Relaxed surfaces of Cu2CdSiTe2S2 (C2)

Miller indices refer to the conventional cell with roughly a = 12.4 Å, b = 5.8 Å, c = 5.8 Å, beta = 115.8°. A slab's termination, or an adsorbate's site, needn't be the most stable one. Unless it was free, the lattice is the bulk crystal's, which may come from another functional.

A (100) slab (3 Cd, 6 Cu, 6 S, 3 Si and 6 Te atoms), relaxed in r2SCAN:
24
Lattice="5.8023 0 0 0 5.7949 0 0 0 30.947" pbc="T T F"
Te 4.531 2.151 8.243
Cu 0.193 0.233 8.34
S 1.543 4.414 8.657
Cd 2.86 0.544 9.891
Si 0.211 3.355 9.961
S 1.294 2.056 11.333
Te 4.505 4.68 11.498
Cu 5.736 0.824 12.723
Cu 2.813 3.121 12.696
Te 1.609 5.071 13.945
S 4.206 1.876 14.077
Si 3.087 0.639 15.474
Cd 5.616 3.536 15.474
S 4.206 5.196 16.87
Te 1.609 2.001 17.002
Cu 5.736 0.454 18.224
Cu 2.813 3.951 18.251
Te 4.505 2.392 19.449
S 1.294 5.016 19.614
Si 0.211 3.718 20.986
Cd 2.86 0.734 21.056
S 1.543 2.658 22.29
Cu 0.193 1.044 22.607
Te 4.531 4.922 22.704

A (100) slab (3 Cd, 6 Cu, 6 S, 3 Si and 6 Te atoms), relaxed in r2SCAN with the first 11 atoms held:
24
Lattice="5.8023 0 0 0 5.7949 0 0 0 29.7237" pbc="T T F"
Te 1.659 1.57 11.486
Cu 5.789 0.022 12.718
Cu 2.888 3.514 12.714
Te 4.56 1.966 13.946
S 1.364 4.559 14.086
Cd 2.773 0.426 15.478
Si 0.24 3.323 15.478
S 1.364 2.088 16.87
Te 4.56 4.68 17.01
Cu 5.789 0.83 18.238
Cu 2.888 3.132 18.242
Te 2.1 4.47 8.036
Cu 0.326 0.308 8.306
S 4.376 1.51 8.617
Cu 2.039 2.037 8.775
Si 3.169 0.206 9.893
Cd 5.786 3.349 9.879
S 4.261 4.771 11.333
Te 1.664 5.073 19.43
S 4.273 1.89 19.567
Si 3.207 0.584 20.996
Cd 5.787 3.439 21.122
S 4.377 5.212 22.249
Te 1.797 1.901 22.582
